Relaxed structures from a DFT study of the Ge vacancy at the 30° Shockley partial in Ge (Fd-3m)

They can include metastable forms and reference structures, such as a clean host or a free molecule. Learned potentials proposed many of the starting structures, and made any amorphous part.

The defect in the perfect supercell (Ge575, charge -1, net moment 1 μB), relaxed in r2SCAN:
575
Lattice="20.8635 -19.6703 0 20.8635 19.6703 0 0 0 16.0607" pbc="T T T"
Ge 23.179 -16.392 0
Ge 23.183 -13.933 0.002
Ge 18.546 -13.112 -0.001
Ge 25.5 -13.114 0.004
Ge 18.549 -10.653 0.001
Ge 25.503 -10.655 0.008
Ge 13.909 -9.835 -0.001
Ge 20.867 -9.832 0.003
Ge 27.821 -9.838 0.009
Ge 13.911 -7.375 0
Ge 20.873 -7.372 0.003
Ge 27.846 -7.38 0.005
Ge 16.23 -6.554 0.002
Ge 23.194 -6.556 0.004
Ge 16.23 -4.095 0.002
Ge 23.192 -4.097 0.003
Ge 30.161 -4.119 -0.001
Ge 11.588 -3.278 0
Ge 18.548 -3.273 0.003
Ge 25.513 -3.282 0.001
Ge 11.589 -0.819 0.002
Ge 18.546 -0.813 0.002
Ge 25.507 -0.823 0.002
Ge 6.949 -0.003 0
Ge 13.908 0.003 0.004
Ge 20.865 0.005 0.002
Ge 27.827 -0.008 -0.002
Ge 6.952 2.456 0.002
Ge 13.906 2.462 0.005
Ge 20.86 2.464 0
Ge 27.821 2.451 -0.001
Ge 9.27 3.278 0.005
Ge 16.22 3.294 0
Ge 23.18 3.28 0
Ge 9.274 5.736 0.006
Ge 11.589 6.564 0.008
Ge 11.597 9.022 0
Ge 13.92 9.843 0.012
Ge 19.703 -16.392 2.005
Ge 19.705 -13.932 2.007
Ge 26.661 -13.934 2.011
Ge 15.068 -13.114 2.005
Ge 22.023 -13.112 2.009
Ge 15.07 -10.654 2.007
Ge 22.026 -10.652 2.012
Ge 28.984 -10.655 2.016
Ge 17.389 -9.832 2.009
Ge 24.345 -9.834 2.014
Ge 10.427 -7.378 2.005
Ge 17.393 -7.373 2.01
Ge 24.355 -7.376 2.014
Ge 31.304 -7.381 2.022
Ge 12.747 -6.556 2.007
Ge 19.714 -6.552 2.013
Ge 26.676 -6.561 2.013
Ge 33.619 -6.571 2.004
Ge 5.787 -4.101 2.002
Ge 12.749 -4.098 2.008
Ge 19.71 -4.092 2.012
Ge 26.674 -4.104 2.01
Ge 33.617 -4.115 1.996
Ge 8.107 -3.281 2.005
Ge 15.068 -3.276 2.01
Ge 22.031 -3.276 2.011
Ge 28.995 -3.291 2.005
Ge 35.933 -3.289 1.989
Ge 1.155 -0.821 2.002
Ge 8.11 -0.822 2.007
Ge 15.067 -0.817 2.011
Ge 22.026 -0.817 2.01
Ge 28.987 -0.832 2.007
Ge 35.931 -0.829 1.997
Ge 3.472 -0.001 2.005
Ge 10.428 0 2.01
Ge 17.385 0.008 2.01
Ge 24.346 -0.001 2.01
Ge 31.309 -0.023 1.993
Ge 38.246 -0.003 2
Ge 31.301 2.441 2
Ge 3.476 2.458 2.007
Ge 10.43 2.458 2.011
Ge 17.381 2.469 2.009
Ge 24.34 2.458 2.008
Ge 38.249 2.456 2.003
Ge 5.794 3.278 2.009
Ge 12.747 3.281 2.014
Ge 19.699 3.288 2.006
Ge 26.661 3.273 2.007
Ge 33.615 3.273 2.002
Ge 12.747 5.739 2.014
Ge 19.692 5.748 2.001
Ge 26.656 5.733 2.006
Ge 33.614 5.733 2.004
Ge 8.115 6.557 2.013
Ge 15.065 6.559 2.017
Ge 22.012 6.562 2.002
Ge 28.975 6.551 2.005
Ge 15.059 9.014 2.019
Ge 22.006 9.022 1.997
Ge 28.973 9.011 2.004
Ge 10.44 9.83 2.014
Ge 17.375 9.838 2.002
Ge 24.327 9.835 2
Ge 31.291 9.833 2.005
Ge 17.37 12.296 1.974
Ge 24.316 12.293 1.988
Ge 19.688 13.112 1.99
Ge 26.641 13.111 1.995
Ge 19.694 15.571 1.993
Ge 22.012 16.39 2
Ge 20.863 -17.211 4.012
Ge 23.181 -16.391 4.015
Ge 16.229 -13.933 4.013
Ge 23.184 -13.932 4.017
Ge 18.547 -13.111 4.015
Ge 25.503 -13.113 4.019
Ge 11.589 -10.656 4.012
Ge 18.549 -10.651 4.017
Ge 25.508 -10.654 4.021
Ge 13.908 -9.834 4.014
Ge 20.868 -9.831 4.019
Ge 27.827 -9.838 4.025
Ge 13.909 -7.375 4.015
Ge 20.877 -7.372 4.022
Ge 27.832 -7.379 4.028
Ge 9.262 -6.559 4.011
Ge 16.229 -6.553 4.017
Ge 23.201 -6.555 4.026
Ge 30.149 -6.564 4.033
Ge 9.268 -4.1 4.013
Ge 16.229 -4.094 4.018
Ge 23.193 -4.097 4.02
Ge 30.15 -4.107 4.02
Ge 37.086 -4.1 4.002
Ge 4.63 -3.279 4.011
Ge 11.587 -3.279 4.015
Ge 18.547 -3.27 4.019
Ge 25.515 -3.283 4.02
Ge 32.466 -3.285 4.007
Ge 4.634 -0.82 4.012
Ge 11.588 -0.82 4.017
Ge 18.544 -0.809 4.02
Ge 25.508 -0.824 4.018
Ge 32.46 -0.829 4.011
Ge 39.406 -0.821 4.008
Ge -0.003 0 4.01
Ge 6.952 0 4.015
Ge 13.907 0.003 4.019
Ge 20.864 0.007 4.017
Ge 27.829 -0.01 4.018
Ge 34.777 -0.005 4.007
Ge 6.955 2.459 4.017
Ge 13.906 2.462 4.021
Ge 20.858 2.467 4.016
Ge 27.822 2.45 4.015
Ge 34.774 2.455 4.01
Ge 9.272 3.28 4.019
Ge 16.224 3.283 4.022
Ge 23.179 3.282 4.015
Ge 30.142 3.265 4.011
Ge 37.091 3.279 4.011
Ge 9.276 5.739 4.022
Ge 16.222 5.74 4.025
Ge 23.172 5.742 4.013
Ge 30.137 5.727 4.011
Ge 11.593 6.56 4.025
Ge 18.539 6.562 4.014
Ge 25.493 6.556 4.013
Ge 32.453 6.555 4.011
Ge 11.594 9.019 4.027
Ge 18.536 9.021 4.011
Ge 25.488 9.015 4.011
Ge 13.913 9.836 4.03
Ge 20.854 9.838 4.01
Ge 27.809 9.832 4.011
Ge 13.91 12.293 4.019
Ge 20.858 12.296 3.998
Ge 27.803 12.29 4.007
Ge 16.226 13.111 3.99
Ge 23.174 13.114 4.003
Ge 23.175 15.572 4.007
Ge 18.541 16.39 4.004
Ge 19.705 -16.389 6.02
Ge 19.708 -13.93 6.022
Ge 26.664 -13.931 6.027
Ge 15.068 -13.112 6.02
Ge 22.026 -13.11 6.025
Ge 15.069 -10.653 6.022
Ge 22.03 -10.65 6.027
Ge 28.99 -10.652 6.034
Ge 17.387 -9.832 6.024
Ge 24.351 -9.833 6.03
Ge 10.425 -7.378 6.019
Ge 17.39 -7.373 6.025
Ge 24.368 -7.375 6.039
Ge 31.317 -7.378 6.045
Ge 12.745 -6.557 6.022
Ge 19.71 -6.552 6.027
Ge 26.698 -6.561 6.049
Ge 33.63 -6.558 6.034
Ge 5.79 -4.1 6.018
Ge 12.748 -4.097 6.023
Ge 19.709 -4.093 6.026
Ge 26.677 -4.103 6.032
Ge 33.623 -4.104 6.019
Ge 8.109 -3.279 6.021
Ge 15.067 -3.275 6.025
Ge 22.03 -3.276 6.027
Ge 28.998 -3.292 6.035
Ge 35.94 -3.282 6.017
Ge 1.158 -0.818 6.018
Ge 8.112 -0.82 6.023
Ge 15.067 -0.815 6.027
Ge 22.025 -0.816 6.025
Ge 28.989 -0.832 6.029
Ge 35.933 -0.823 6.015
Ge 3.475 0.001 6.02
Ge 10.43 0.002 6.025
Ge 17.383 0.011 6.031
Ge 24.346 -0.001 6.025
Ge 31.307 -0.015 6.026
Ge 38.25 0.001 6.016
Ge 31.3 2.447 6.023
Ge 3.479 2.46 6.022
Ge 10.432 2.461 6.028
Ge 17.379 2.473 6.036
Ge 24.34 2.458 6.023
Ge 38.251 2.459 6.018
Ge 5.796 3.281 6.025
Ge 12.749 3.285 6.029
Ge 19.699 3.287 6.027
Ge 26.661 3.274 6.022
Ge 33.614 3.278 6.017
Ge 12.749 5.744 6.035
Ge 19.693 5.746 6.028
Ge 26.655 5.734 6.021
Ge 33.613 5.737 6.019
Ge 28.976 6.55 6.019
Ge 8.119 6.56 6.03
Ge 15.067 6.567 6.033
Ge 22.013 6.561 6.024
Ge 15.063 9.024 6.044
Ge 22.008 9.02 6.024
Ge 28.972 9.01 6.019
Ge 10.446 9.834 6.043
Ge 17.381 9.841 6.019
Ge 24.329 9.835 6.02
Ge 31.291 9.833 6.02
Ge 17.39 12.3 5.995
Ge 24.327 12.293 6.018
Ge 19.703 13.115 6.005
Ge 26.647 13.111 6.019
Ge 19.7 15.574 6.014
Ge 22.017 16.393 6.015
Ge 20.861 -19.668 8.025
Ge 20.865 -17.209 8.028
Ge 23.183 -16.388 8.03
Ge 16.229 -13.931 8.027
Ge 23.188 -13.929 8.032
Ge 18.547 -13.11 8.03
Ge 25.507 -13.109 8.035
Ge 11.589 -10.657 8.028
Ge 18.549 -10.651 8.031
Ge 25.514 -10.65 8.038
Ge 13.907 -9.835 8.03
Ge 20.868 -9.831 8.033
Ge 27.837 -9.832 8.046
Ge 13.908 -7.376 8.03
Ge 20.873 -7.373 8.034
Ge 9.266 -6.558 8.028
Ge 16.227 -6.554 8.032
Ge 23.195 -6.556 8.038
Ge 9.269 -4.099 8.029
Ge 16.229 -4.095 8.033
Ge 23.192 -4.097 8.035
Ge 30.168 -4.114 8.046
Ge 37.085 -4.106 8.03
Ge 4.631 -3.279 8.026
Ge 11.588 -3.277 8.031
Ge 18.547 -3.273 8.034
Ge 25.513 -3.282 8.038
Ge 32.487 -3.309 8.046
Ge 4.634 -0.82 8.028
Ge 11.589 -0.817 8.033
Ge 18.545 -0.814 8.035
Ge 25.507 -0.823 8.033
Ge 32.469 -0.842 8.037
Ge 39.409 -0.819 8.024
Ge 6.952 0.001 8.03
Ge 13.907 0.006 8.035
Ge 20.865 0.005 8.033
Ge 27.827 -0.008 8.035
Ge 34.776 0.004 8.021
Ge 6.956 2.461 8.033
Ge 13.906 2.467 8.038
Ge 20.86 2.464 8.034
Ge 27.821 2.451 8.031
Ge 34.773 2.461 8.023
Ge 9.274 3.284 8.035
Ge 16.218 3.304 8.046
Ge 23.18 3.28 8.031
Ge 30.14 3.269 8.03
Ge 37.092 3.281 8.026
Ge 9.28 5.743 8.039
Ge 23.175 5.739 8.031
Ge 30.136 5.73 8.029
Ge 11.595 6.572 8.043
Ge 18.531 6.573 8.035
Ge 25.495 6.555 8.029
Ge 32.453 6.554 8.028
Ge 18.52 9.031 8.043
Ge 25.491 9.014 8.028
Ge 20.843 9.841 8.031
Ge 27.811 9.831 8.027
Ge 20.836 12.299 8.029
Ge 27.81 12.29 8.027
Ge 16.237 13.1 8
Ge 23.161 13.113 8.027
Ge 23.175 15.572 8.024
Ge 18.536 16.392 8.02
Ge 27.884 -7.376 8.065
Ge 30.234 -6.571 8.097
Ge 16.208 5.773 8.06
Ge 11.608 9.033 8.057
Ge 13.928 9.859 8.059
Ge 13.908 12.32 8.07
Ge 19.706 -16.387 10.035
Ge 19.708 -13.929 10.037
Ge 26.668 -13.927 10.042
Ge 15.068 -13.114 10.036
Ge 22.027 -13.109 10.039
Ge 15.069 -10.654 10.037
Ge 22.029 -10.651 10.041
Ge 17.387 -9.833 10.039
Ge 24.35 -9.833 10.044
Ge 10.428 -7.378 10.036
Ge 17.39 -7.374 10.039
Ge 24.361 -7.375 10.044
Ge 12.747 -6.556 10.038
Ge 19.709 -6.553 10.041
Ge 33.656 -4.177 10.05
Ge 5.789 -4.1 10.034
Ge 12.749 -4.097 10.038
Ge 19.709 -4.094 10.042
Ge 26.679 -4.103 10.044
Ge 8.109 -3.279 10.036
Ge 15.068 -3.275 10.04
Ge 22.029 -3.277 10.042
Ge 35.933 -3.256 10.036
Ge 1.155 -0.818 10.033
Ge 8.111 -0.819 10.038
Ge 15.067 -0.815 10.041
Ge 22.026 -0.818 10.041
Ge 28.989 -0.834 10.041
Ge 35.937 -0.807 10.024
Ge 3.474 0.002 10.035
Ge 10.43 0.004 10.04
Ge 17.384 0.009 10.042
Ge 24.346 -0.001 10.041
Ge 31.309 -0.018 10.042
Ge 38.251 0.008 10.03
Ge 31.301 2.444 10.037
Ge 3.479 2.462 10.037
Ge 10.432 2.464 10.043
Ge 17.381 2.47 10.044
Ge 24.341 2.458 10.039
Ge 38.253 2.464 10.033
Ge 5.798 3.283 10.04
Ge 12.749 3.291 10.045
Ge 19.7 3.289 10.04
Ge 26.661 3.274 10.038
Ge 33.615 3.275 10.034
Ge 19.692 5.748 10.042
Ge 26.656 5.733 10.037
Ge 33.614 5.734 10.035
Ge 8.124 6.567 10.047
Ge 22.012 6.562 10.037
Ge 28.976 6.551 10.036
Ge 22.006 9.021 10.038
Ge 28.973 9.011 10.036
Ge 24.328 9.834 10.035
Ge 31.292 9.833 10.036
Ge 17.341 9.867 10.039
Ge 24.324 12.293 10.033
Ge 19.659 13.119 10.034
Ge 26.646 13.111 10.035
Ge 19.695 15.574 10.028
Ge 22.015 16.393 10.029
Ge 29.002 -10.643 10.052
Ge 31.487 -7.365 10.12
Ge 26.687 -6.562 10.052
Ge 29.002 -3.293 10.051
Ge 12.75 5.753 10.054
Ge 15.046 6.63 10.07
Ge 14.998 9.118 10.149
Ge 10.464 9.848 10.079
Ge 17.316 12.327 10.067
Ge 33.938 -6.648 10.291
Ge 15.824 13.07 11.924
Ge 20.861 -17.213 12.043
Ge 23.18 -16.392 12.045
Ge 16.229 -13.933 12.044
Ge 23.185 -13.932 12.047
Ge 18.547 -13.111 12.045
Ge 25.504 -13.112 12.05
Ge 11.59 -10.657 12.043
Ge 18.549 -10.652 12.046
Ge 13.908 -9.835 12.045
Ge 20.868 -9.832 12.048
Ge 13.91 -7.376 12.045
Ge 20.873 -7.373 12.049
Ge 9.267 -6.558 12.043
Ge 16.229 -6.554 12.047
Ge 9.27 -4.099 12.044
Ge 16.229 -4.095 12.048
Ge 23.192 -4.097 12.049
Ge 37.073 -4.147 12.019
Ge 4.628 -3.28 12.041
Ge 11.589 -3.277 12.046
Ge 18.548 -3.273 12.049
Ge 25.513 -3.283 12.05
Ge 32.501 -3.32 12.047
Ge 32.47 -0.853 12.046
Ge 4.631 -0.821 12.043
Ge 11.589 -0.818 12.047
Ge 18.545 -0.813 12.049
Ge 25.508 -0.824 12.048
Ge 39.398 -0.828 12.036
Ge 6.951 0 12.045
Ge 13.907 0.005 12.049
Ge 20.865 0.005 12.048
Ge 27.828 -0.009 12.047
Ge 34.777 -0.005 12.039
Ge 41.718 -0.003 12.04
Ge 6.954 2.459 12.048
Ge 20.86 2.464 12.047
Ge 27.822 2.451 12.046
Ge 34.774 2.454 12.042
Ge 16.22 3.297 12.05
Ge 23.18 3.281 12.046
Ge 30.141 3.268 12.044
Ge 37.091 3.278 12.042
Ge 23.175 5.74 12.045
Ge 30.137 5.729 12.043
Ge 18.53 6.577 12.045
Ge 25.495 6.555 12.044
Ge 32.454 6.554 12.043
Ge 18.509 9.038 12.041
Ge 25.492 9.015 12.042
Ge 20.835 9.839 12.04
Ge 27.811 9.832 12.043
Ge 20.827 12.299 12.034
Ge 27.81 12.291 12.041
Ge 23.155 13.113 12.039
Ge 23.17 15.571 12.038
Ge 18.524 16.381 12.029
Ge 25.51 -10.653 12.051
Ge 27.831 -9.836 12.056
Ge 27.863 -7.379 12.053
Ge 23.195 -6.556 12.05
Ge 30.201 -6.583 12.071
Ge 30.174 -4.122 12.051
Ge 13.906 2.466 12.051
Ge 9.272 3.283 12.051
Ge 9.279 5.744 12.055
Ge 16.21 5.761 12.052
Ge 11.595 6.574 12.061
Ge 11.647 9.037 12.075
Ge 13.837 10.21 12.116
Ge 33.821 -6.79 13.778
Ge 17.22 12.317 13.928
Ge 33.648 -4.264 14.013
Ge 5.788 -4.1 14.049
Ge 35.916 -3.304 14.019
Ge 1.148 -0.825 14.047
Ge 35.927 -0.841 14.044
Ge 31.309 -0.018 14.048
Ge 38.242 -0.009 14.045
Ge 38.248 2.452 14.049
Ge 33.615 3.274 14.049
Ge 19.692 5.748 14.049
Ge 22.005 9.022 14.045
Ge 28.974 9.011 14.05
Ge 15.001 9.064 14.005
Ge 24.327 9.834 14.048
Ge 17.328 9.859 14.037
Ge 24.323 12.293 14.043
Ge 19.597 13.11 14.002
Ge 26.646 13.111 14.048
Ge 19.679 15.566 14.036
Ge 22.004 16.385 14.044
Ge 19.702 -16.393 14.05
Ge 19.705 -13.933 14.053
Ge 26.659 -13.936 14.058
Ge 15.068 -13.114 14.051
Ge 22.024 -13.112 14.055
Ge 15.069 -10.654 14.052
Ge 22.028 -10.652 14.056
Ge 28.981 -10.659 14.068
Ge 17.388 -9.833 14.054
Ge 24.348 -9.834 14.058
Ge 31.29 -9.832 14.054
Ge 10.429 -7.378 14.051
Ge 17.391 -7.373 14.055
Ge 24.36 -7.375 14.057
Ge 31.404 -7.374 14.068
Ge 12.749 -6.556 14.053
Ge 19.71 -6.553 14.056
Ge 26.685 -6.563 14.057
Ge 12.75 -4.097 14.054
Ge 19.71 -4.094 14.056
Ge 26.678 -4.104 14.056
Ge 8.108 -3.28 14.051
Ge 15.068 -3.275 14.055
Ge 22.03 -3.277 14.056
Ge 29.001 -3.294 14.05
Ge 8.11 -0.821 14.053
Ge 15.067 -0.815 14.056
Ge 22.026 -0.817 14.055
Ge 28.99 -0.835 14.054
Ge 3.468 -0.004 14.05
Ge 10.428 0 14.055
Ge 17.385 0.01 14.056
Ge 24.346 -0.001 14.054
Ge 31.301 2.444 14.05
Ge 3.473 2.455 14.053
Ge 10.429 2.459 14.057
Ge 17.38 2.471 14.055
Ge 24.341 2.458 14.053
Ge 5.792 3.275 14.055
Ge 12.746 3.281 14.06
Ge 19.7 3.289 14.054
Ge 26.661 3.274 14.052
Ge 12.745 5.739 14.061
Ge 26.657 5.733 14.051
Ge 33.614 5.734 14.05
Ge 8.112 6.555 14.06
Ge 15.046 6.593 14.05
Ge 22.012 6.562 14.051
Ge 28.976 6.552 14.05
Ge 31.292 9.833 14.051
Ge 37.075 -4.116 16.034
Ge 32.491 -3.34 16.014
Ge 32.469 -0.865 16.043
Ge 34.773 -0.011 16.049
Ge 18.515 9.035 16.039
Ge 20.837 9.842 16.048
Ge 13.858 12.302 16.016
Ge 20.802 12.299 16.018
Ge 16.189 13.092 16.026
Ge 23.14 13.112 16.036
Ge 18.527 16.384 16.048
Ge 20.861 -17.214 16.058
Ge 16.228 -13.935 16.059
Ge 11.59 -10.656 16.059
Ge 9.267 -6.558 16.057
Ge 30.173 -6.575 16.056
Ge 9.269 -4.1 16.059
Ge 4.626 -3.282 16.055
Ge 4.63 -0.823 16.058
Ge 39.403 -0.827 16.052
Ge 41.719 -0.003 16.056
Ge 34.773 2.45 16.055
Ge 30.14 3.27 16.057
Ge 37.09 3.275 16.056
Ge 23.175 5.74 16.057
Ge 30.137 5.73 16.058
Ge 16.211 5.758 16.056
Ge 18.529 6.574 16.053
Ge 25.495 6.555 16.058
Ge 32.454 6.554 16.058
Ge 25.491 9.014 16.055
Ge 27.811 9.832 16.057
Ge 27.81 12.291 16.054
Ge 23.167 15.57 16.051
